Relaxed structures from a DFT study of an adlayer of (CH3)3CN on Si-terminated TaSi2(10-12)

They can include metastable forms and reference structures, such as a clean host or a free molecule. Learned potentials proposed many of the starting structures, and made any amorphous part.

A slab (C40H90N10Si80Ta36), relaxed in rev-vdW-DF2 with the first 60 atoms held:
256
Lattice="14.3049 0 0 -1.4219 14.2341 0 0 0 27.5" pbc="T T F"
Si 10.787 1.638 6
Si 6.519 2.264 6.038
Si -0.297 5.197 6
Si 9.74 5.822 6.038
Si 2.923 8.755 6
Si 12.961 9.381 6.038
Si 6.144 12.314 6
Si 1.877 12.939 6.038
Si 13.721 0.529 6.488
Si 2.636 4.087 6.488
Si 5.857 7.646 6.488
Si 9.078 11.204 6.488
Ta 8.317 0.564 6.88
Si 4.068 1.101 6.86
Ta 11.538 4.123 6.88
Si 7.289 4.66 6.86
Ta 0.454 7.681 6.88
Si 10.509 8.218 6.86
Ta 3.675 11.24 6.88
Si -0.575 11.777 6.86
Ta 0.257 3.004 7.31
Ta 3.478 6.563 7.31
Ta 6.698 10.121 7.31
Ta 9.919 13.68 7.31
Ta 1.67 0.107 7.74
Ta 4.891 3.665 7.74
Ta 8.112 7.224 7.74
Ta 11.332 10.782 7.74
Si 9.069 3.049 7.759
Si 12.289 6.607 7.759
Si 1.205 10.166 7.759
Si 4.426 13.724 7.759
Si 12.182 1.921 8.132
Si 1.098 5.48 8.132
Si 4.319 9.038 8.132
Si 7.539 12.597 8.132
Si 6.761 2.045 8.581
Si 2.493 2.671 8.62
Si 9.981 5.604 8.581
Si 5.714 6.229 8.62
Si 13.202 9.162 8.581
Si 8.935 9.788 8.62
Si 2.118 12.721 8.581
Si 12.156 13.346 8.62
Si 9.695 0.936 9.069
Si 12.915 4.494 9.069
Si 1.831 8.053 9.069
Si 5.052 11.611 9.069
Si 0.042 1.508 9.442
Si 3.263 5.067 9.442
Si 6.483 8.625 9.442
Si 9.704 12.184 9.442
Ta 4.291 0.971 9.461
Ta 7.512 4.53 9.461
Ta 10.733 8.088 9.461
Ta -0.351 11.647 9.461
Ta 10.536 3.411 9.891
Ta -0.548 6.97 9.891
Ta 2.672 10.528 9.891
Ta 5.893 14.087 9.891
Ta 11.941 0.533 10.28
Si 5.041 3.473 10.296
Ta 0.873 4.082 10.336
Si 8.275 7.029 10.336
Ta 4.078 7.65 10.28
Si 11.481 10.59 10.296
Ta 7.314 11.2 10.337
Si 0.412 14.146 10.335
Si 8.207 2.293 10.742
Si 11.401 5.882 10.685
Si 0.343 9.411 10.742
Si 3.538 12.999 10.685
Si 12.789 3.096 11.144
Si 4.925 10.213 11.144
Si 2.666 2.428 11.202
Si 9.107 9.545 11.201
Si 5.896 6.05 11.302
Si 1.68 6.683 11.311
Si 12.337 13.168 11.301
Si 8.121 13.8 11.313
Si 8.889 4.95 11.644
Si 1.024 12.068 11.644
Si 5.8 1.367 11.654
Si 12.24 8.486 11.655
Ta 0.247 1.422 12.041
Ta 3.495 4.955 11.979
Ta 6.687 8.537 12.042
Ta 9.936 12.072 11.979
Si 10.385 2.001 12.106
Si 13.591 5.439 12.095
Si 2.52 9.118 12.107
Si 5.727 12.557 12.097
Ta 6.612 3.797 12.337
Ta 13.052 10.916 12.335
Ta 3.439 0.229 12.419
Ta 9.88 7.346 12.419
Si 12.017 0.379 12.896
Ta 11.088 4.587 12.881
Si 4.151 7.494 12.897
Ta 3.223 11.705 12.883
Si 4.205 2.706 13.036
Si 10.641 9.823 13.038
Si 1.158 4.257 13.076
Si 7.598 11.37 13.078
Ta 8.102 1.153 13.211
Si 7.467 6.268 13.212
Ta 0.237 8.271 13.21
Si -0.398 13.387 13.21
Si 12.752 2.743 13.534
Si 12.375 6.92 13.489
Si 4.885 9.859 13.532
Si 4.512 14.037 13.491
N 0.267 2.829 13.853
N 6.704 9.942 13.854
Si 8.729 3.712 13.974
Si 0.861 10.832 13.974
N 10.914 6.361 14.247
N 3.051 13.479 14.25
H 4.466 4.884 14.445
N 7.233 4.856 14.356
N -0.635 11.976 14.355
H 10.902 12.014 14.436
H 2.464 1.859 14.725
H 8.889 8.956 14.732
Si 1.6 6.148 14.759
Si 8.034 13.255 14.765
N 8.573 2.216 14.9
H 5.086 6.468 14.904
N 0.698 9.336 14.901
H 12.165 9.937 14.941
H 11.53 13.594 14.904
H 5.705 2.825 14.961
H 0.413 0.378 15.209
C 4.983 5.435 15.243
H 6.834 7.491 15.208
C 11.419 12.559 15.237
C 0.54 2.54 15.321
C 6.969 9.65 15.323
H 3.18 9.622 15.447
H 10.861 0.74 15.514
C 2.037 2.498 15.513
H 11.063 2.494 15.454
H 2.493 3.496 15.46
H 2.992 7.867 15.54
C 8.465 9.597 15.519
H 8.929 10.592 15.468
H 13.174 1.177 15.591
C 6.3 4.788 15.586
H 5.288 8.296 15.573
C 12.733 11.905 15.581
H 2.326 0.077 15.698
C -0.044 1.215 15.744
H 4.281 1.536 15.697
C 10.796 6.505 15.741
H 8.765 7.17 15.705
C 6.374 8.328 15.74
H 10.711 8.649 15.687
C 2.928 13.625 15.744
H 8.945 5.428 15.82
H 1.065 12.568 15.81
H 5.91 0.861 15.921
C 6.005 3.342 15.881
H 0 4.569 15.933
H 12.345 7.986 15.914
C 12.431 10.459 15.868
H 6.434 11.683 15.931
H 11.461 4.462 16.002
H 3.573 11.576 16.008
C 10.658 1.668 16.056
H 4.313 5.428 16.104
C 2.782 8.804 16.065
H 10.748 12.551 16.097
C 4.853 0.745 16.185
H 13.046 3.327 16.191
C -0.183 3.535 16.215
H 12.731 5.693 16.153
C 9.361 6.374 16.156
C 11.288 7.864 16.178
H 5.171 10.445 16.187
C 6.248 10.649 16.214
H 4.853 12.795 16.169
C 1.489 13.509 16.151
C 9.171 1.981 16.265
H 6.864 2.818 16.283
N 1.978 5.68 16.266
C 1.292 9.107 16.268
H 13.275 9.938 16.304
N 8.417 12.786 16.27
H 8.016 0.105 16.422
C 11.684 5.462 16.392
H 0.157 7.219 16.428
C 3.803 12.573 16.399
H 2.289 2.049 16.48
H 8.711 9.145 16.486
H 5.184 3.277 16.602
H 11.585 10.395 16.559
H 0.135 1.112 16.823
H 9.647 4.067 16.786
H 6.538 8.223 16.821
H 1.742 11.2 16.78
C 6.749 5.399 16.933
H 6.896 6.471 16.913
C -1.132 12.511 16.933
H -1.037 13.59 16.928
C 8.298 0.976 17.015
H 11.21 1.639 17.002
C 0.425 8.096 17.017
H 3.334 8.797 17.011
C 9.209 3.176 17.232
C 1.315 10.306 17.23
H 1.394 13.577 17.245
H 4.754 0.858 17.278
H 0.153 3.404 17.252
H 7.643 4.947 17.345
H 9.272 6.441 17.251
H 11.188 7.981 17.271
H 6.581 10.519 17.251
H -0.214 12.095 17.329
H 7.378 1.468 17.359
H -0.502 8.58 17.354
H 3.79 3.955 17.454
H 11.572 5.462 17.488
H 10.225 11.06 17.466
H 3.682 12.574 17.495
H 8.225 3.397 17.646
H 5.931 5.194 17.641
H 0.328 10.516 17.643
H 12.373 12.259 17.646
C 2.212 5.482 17.694
H 4.102 6.631 17.697
C 8.648 12.588 17.699
H 10.544 13.725 17.71
H 8.814 0.637 17.912
H 2.199 3.291 17.883
H 0.94 7.768 17.919
H 8.63 10.396 17.88
C 2.883 4.128 18.04
H 0.003 5.719 17.962
C 9.313 11.232 18.046
H 6.438 12.836 17.96
H 9.848 2.894 18.084
H 1.957 10.036 18.084
C 3.182 6.545 18.289
C 9.62 13.646 18.297
H 10.592 0.405 18.36
H 2.725 7.535 18.353
C 0.893 5.5 18.557
C 7.325 12.611 18.558
H 0.734 4.526 19.042
H 7.161 11.636 19.04
H 3.156 4.129 19.106
H 9.579 11.23 19.114
H 3.457 6.245 19.312
H 9.889 13.344 19.321
H 0.954 6.248 19.361
H 7.388 13.357 19.363

A slab (C40H90N10Si80Ta36), relaxed in rev-vdW-DF2 with the first 60 atoms held:
256
Lattice="14.3049 0 0 -1.4219 14.2341 0 0 0 27.5" pbc="T T F"
Si 10.787 1.638 6
Si 6.519 2.264 6.038
Si -0.297 5.197 6
Si 9.74 5.822 6.038
Si 2.923 8.755 6
Si 12.961 9.381 6.038
Si 6.144 12.314 6
Si 1.877 12.939 6.038
Si 13.721 0.529 6.488
Si 2.636 4.087 6.488
Si 5.857 7.646 6.488
Si 9.078 11.204 6.488
Ta 8.317 0.564 6.88
Si 4.068 1.101 6.86
Ta 11.538 4.123 6.88
Si 7.289 4.66 6.86
Ta 0.454 7.681 6.88
Si 10.509 8.218 6.86
Ta 3.675 11.24 6.88
Si -0.575 11.777 6.86
Ta 0.257 3.004 7.31
Ta 3.478 6.563 7.31
Ta 6.698 10.121 7.31
Ta 9.919 13.68 7.31
Ta 1.67 0.107 7.74
Ta 4.891 3.665 7.74
Ta 8.112 7.224 7.74
Ta 11.332 10.782 7.74
Si 9.069 3.049 7.759
Si 12.289 6.607 7.759
Si 1.205 10.166 7.759
Si 4.426 13.724 7.759
Si 12.182 1.921 8.132
Si 1.098 5.48 8.132
Si 4.319 9.038 8.132
Si 7.539 12.597 8.132
Si 6.761 2.045 8.581
Si 2.493 2.671 8.62
Si 9.981 5.604 8.581
Si 5.714 6.229 8.62
Si 13.202 9.162 8.581
Si 8.935 9.788 8.62
Si 2.118 12.721 8.581
Si 12.156 13.346 8.62
Si 9.695 0.936 9.069
Si 12.915 4.494 9.069
Si 1.831 8.053 9.069
Si 5.052 11.611 9.069
Si 0.042 1.508 9.442
Si 3.263 5.067 9.442
Si 6.483 8.625 9.442
Si 9.704 12.184 9.442
Ta 4.291 0.971 9.461
Ta 7.512 4.53 9.461
Ta 10.733 8.088 9.461
Ta -0.351 11.647 9.461
Ta 10.536 3.411 9.891
Ta -0.548 6.97 9.891
Ta 2.672 10.528 9.891
Ta 5.893 14.087 9.891
Ta 11.947 0.525 10.265
Si 5.052 3.471 10.317
Ta 0.871 4.083 10.338
Si 8.273 7.027 10.334
Ta 4.083 7.642 10.265
Si 11.494 10.588 10.317
Ta 7.313 11.2 10.339
Si 0.409 14.144 10.334
Si 8.206 2.283 10.721
Si 11.395 5.896 10.679
Si 0.343 9.4 10.72
Si 3.532 13.013 10.679
Si 12.785 3.091 11.143
Si 4.922 10.208 11.143
Si 2.662 2.422 11.184
Si 5.914 6.028 11.245
Si 9.103 9.539 11.184
Si 12.355 13.145 11.244
Si 1.688 6.666 11.324
Si 8.129 13.783 11.325
Si 5.775 1.39 11.682
Si 8.84 4.969 11.687
Si 12.216 8.507 11.682
Si 0.976 12.086 11.688
Ta 0.243 1.414 12.03
Ta 3.499 4.945 11.975
Ta 6.685 8.531 12.03
Ta 9.94 12.062 11.975
Si 10.377 1.967 12.087
Si 13.612 5.46 12.106
Si 2.513 9.084 12.086
Si 5.748 12.576 12.106
Ta 3.412 0.219 12.433
Ta 9.853 7.336 12.433
Ta 6.572 3.835 12.478
Ta 13.013 10.954 12.479
Ta 11.116 4.578 12.841
Ta 3.252 11.696 12.84
Si 12.061 0.364 12.892
Si 4.197 7.481 12.892
Si 4.133 2.693 13.047
Si 10.573 9.81 13.047
Ta 8.079 1.018 13.136
Si 1.148 4.224 13.126
Ta 0.215 8.135 13.134
Si 7.589 11.34 13.127
Si 7.337 6.302 13.266
Si -0.528 13.421 13.266
Si 12.733 2.701 13.535
Si 12.351 6.912 13.496
Si 4.869 9.818 13.535
Si 4.487 14.029 13.496
Si 9.003 3.381 13.722
Si 1.14 10.497 13.721
N 0.243 2.766 13.871
N 6.683 9.882 13.871
N 10.888 6.355 14.226
N 3.024 13.473 14.227
N 6.735 5.008 14.301
N -1.134 12.128 14.3
H 3.993 4.912 14.529
H 10.428 12.027 14.53
H 2.494 1.909 14.804
N 8.577 2.118 14.849
H 8.932 9.023 14.805
N 0.71 9.236 14.848
Si 1.252 6.106 14.887
Si 7.689 13.221 14.888
H 5.155 2.93 15.018
H 11.596 10.048 15.017
H 0.521 0.234 15.187
H 4.452 6.472 15.233
H 6.956 7.35 15.186
H 10.886 13.588 15.234
C 0.499 2.42 15.338
C 6.937 9.535 15.339
C 4.5 5.389 15.383
C 10.936 12.505 15.384
H 13.235 0.941 15.548
H 11.047 2.212 15.473
H 2.354 3.538 15.541
H 5.366 8.059 15.548
H 3.178 9.336 15.475
H 8.792 10.652 15.543
C 1.987 2.504 15.579
C 5.909 4.864 15.562
H 8.849 5.513 15.572
C 8.425 9.618 15.581
C 12.345 11.982 15.562
H 0.983 12.633 15.57
C 0.01 1.042 15.713
C 10.791 6.445 15.724
C 6.447 8.157 15.714
C 2.927 13.561 15.724
H 4.193 1.466 15.845
H 6.724 2.872 15.79
C 5.762 3.381 15.815
H 11.586 4.429 15.832
H 10.631 8.584 15.841
H 13.165 9.992 15.79
C 12.202 10.5 15.815
H 3.715 11.542 15.831
H 2.391 0.133 15.895
H 5.864 0.854 15.906
H 8.832 7.247 15.896
H 12.303 7.976 15.903
H 10.678 0.549 15.988
H 2.814 7.672 15.989
H 12.91 3.07 16.12
H -0.159 4.365 16.102
H 12.761 5.721 16.124
C 9.348 6.314 16.123
H 5.043 10.189 16.117
H 6.282 11.48 16.106
H 4.894 12.83 16.123
C 1.483 13.432 16.123
C 4.831 0.671 16.226
C 10.538 1.604 16.235
C 11.27 7.791 16.223
C 2.671 8.727 16.237
C 9.069 2.055 16.261
C 13.973 3.305 16.255
H 3.918 5.146 16.275
C 11.724 5.403 16.313
C 1.2 9.174 16.261
C 6.106 10.42 16.256
H 10.355 12.261 16.277
C 3.856 12.515 16.313
H 9.857 4.045 16.404
N 1.553 5.699 16.422
H 1.982 11.166 16.41
N 7.989 12.815 16.424
H 2.245 2.082 16.555
H 8.683 9.196 16.557
H 7.849 0.28 16.738
H -0.015 7.394 16.735
H 0.199 0.92 16.787
H 5.251 3.2 16.771
H 6.634 8.033 16.787
H 11.691 10.317 16.77
C 9.115 3.432 16.904
H 8.146 3.926 16.869
C 6.417 5.486 16.906
H 7.385 5.964 16.856
C 1.241 10.55 16.907
H 0.271 11.042 16.873
C 12.851 12.607 16.905
H -0.477 13.069 16.86
C 8.113 1.257 17.144
C 0.245 8.372 17.142
H 11.023 1.802 17.203
H 9.269 6.123 17.204
H 3.155 8.925 17.205
H 1.403 13.242 17.204
H 4.803 0.696 17.328
H 7.198 1.835 17.318
H -0.088 3.063 17.298
H 5.701 6.232 17.269
H 11.242 7.818 17.325
H -0.671 8.946 17.317
H 6.346 10.175 17.299
H 12.144 13.367 17.258
H 11.595 5.303 17.403
H 3.726 12.416 17.402
H 3.342 3.904 17.62
H 9.776 11.018 17.623
H 6.468 4.708 17.681
H 12.884 11.834 17.686
C 1.79 5.476 17.851
H 3.722 6.529 17.915
C 8.225 12.591 17.852
H 10.161 13.637 17.92
H 1.729 3.276 18.028
H 9.414 3.332 17.961
H 1.539 10.448 17.964
H 8.161 10.391 18.028
H 8.576 1.115 18.126
H 0.708 8.23 18.124
C 2.428 4.101 18.192
C 8.86 11.215 18.194
H -0.239 4.769 18.345
H 6.195 11.886 18.345
H 10.228 0.4 18.477
C 2.772 6.508 18.463
H 2.365 7.52 18.477
C 9.209 13.621 18.465
C 0.481 5.52 18.687
H -0.012 6.494 18.662
C 6.915 12.637 18.686
H 6.423 13.612 18.66
H 2.693 4.096 19.259
H 9.124 11.21 19.262
H 2.986 6.22 19.503
H 9.418 13.334 19.506
H 0.728 5.294 19.736
H 7.161 12.413 19.736

A slab (Si80Ta36), relaxed in rev-vdW-DF2 with the first 60 atoms held:
116
Lattice="14.3049 0 0 -1.4219 14.2341 0 0 0 27.5" pbc="T T F"
Si 10.787 1.638 6
Si 6.519 2.264 6.038
Si -0.297 5.197 6
Si 9.74 5.822 6.038
Si 2.923 8.755 6
Si 12.961 9.381 6.038
Si 6.144 12.314 6
Si 1.877 12.939 6.038
Si 13.721 0.529 6.488
Si 2.636 4.087 6.488
Si 5.857 7.646 6.488
Si 9.078 11.204 6.488
Ta 8.317 0.564 6.88
Si 4.068 1.101 6.86
Ta 11.538 4.123 6.88
Si 7.289 4.66 6.86
Ta 0.454 7.681 6.88
Si 10.509 8.218 6.86
Ta 3.675 11.24 6.88
Si -0.575 11.777 6.86
Ta 0.257 3.004 7.31
Ta 3.478 6.563 7.31
Ta 6.698 10.121 7.31
Ta 9.919 13.68 7.31
Ta 1.67 0.107 7.74
Ta 4.891 3.665 7.74
Ta 8.112 7.224 7.74
Ta 11.332 10.782 7.74
Si 9.069 3.049 7.759
Si 12.289 6.607 7.759
Si 1.205 10.166 7.759
Si 4.426 13.724 7.759
Si 12.182 1.921 8.132
Si 1.098 5.48 8.132
Si 4.319 9.038 8.132
Si 7.539 12.597 8.132
Si 6.761 2.045 8.581
Si 2.493 2.671 8.62
Si 9.981 5.604 8.581
Si 5.714 6.229 8.62
Si 13.202 9.162 8.581
Si 8.935 9.788 8.62
Si 2.118 12.721 8.581
Si 12.156 13.346 8.62
Si 9.695 0.936 9.069
Si 12.915 4.494 9.069
Si 1.831 8.053 9.069
Si 5.052 11.611 9.069
Si 0.042 1.508 9.442
Si 3.263 5.067 9.442
Si 6.483 8.625 9.442
Si 9.704 12.184 9.442
Ta 4.291 0.971 9.461
Ta 7.512 4.53 9.461
Ta 10.733 8.088 9.461
Ta -0.351 11.647 9.461
Ta 10.536 3.411 9.891
Ta -0.548 6.97 9.891
Ta 2.672 10.528 9.891
Ta 5.893 14.087 9.891
Ta 11.95 0.516 10.301
Si 5.046 3.444 10.313
Ta 0.866 4.075 10.301
Si 8.266 7.003 10.313
Ta 4.087 7.633 10.301
Si 11.487 10.561 10.313
Ta 7.308 11.192 10.301
Si 0.403 14.12 10.312
Si 8.18 2.327 10.696
Si 11.4 5.886 10.696
Si 0.316 9.444 10.696
Si 3.537 13.003 10.696
Si 12.777 3.086 11.175
Si 1.693 6.643 11.175
Si 4.914 10.202 11.175
Si 8.135 13.761 11.175
Si 2.698 2.456 11.258
Si 5.919 6.015 11.258
Si 9.139 9.573 11.257
Si 12.361 13.132 11.257
Si 5.649 1.36 11.708
Si 8.869 4.918 11.709
Si 12.091 8.477 11.708
Si 1.006 12.036 11.709
Ta 0.282 1.41 12.023
Ta 3.503 4.969 12.023
Ta 6.723 8.527 12.024
Ta 9.945 12.085 12.024
Si 10.404 1.926 12.21
Si 13.625 5.484 12.211
Si 2.541 9.043 12.21
Si 5.762 12.601 12.21
Ta 3.322 0.229 12.385
Ta 6.543 3.787 12.386
Ta 9.764 7.346 12.385
Ta 12.985 10.905 12.385
Ta 7.91 0.916 12.836
Ta 11.131 4.476 12.836
Ta 0.047 8.033 12.836
Ta 3.268 11.593 12.836
Si 12.213 0.264 12.943
Si 1.127 3.824 12.942
Si 4.347 7.383 12.942
Si 7.569 10.94 12.942
Si 4.156 2.666 13.235
Si 7.376 6.225 13.234
Si 10.596 9.783 13.234
Si -0.488 13.342 13.234
Si 12.755 2.643 13.577
Si 8.868 3.316 13.617
Si 1.673 6.203 13.577
Si 12.088 6.875 13.617
Si 4.895 9.763 13.577
Si 1.004 10.433 13.617
Si 8.112 13.318 13.578
Si 4.224 13.992 13.617
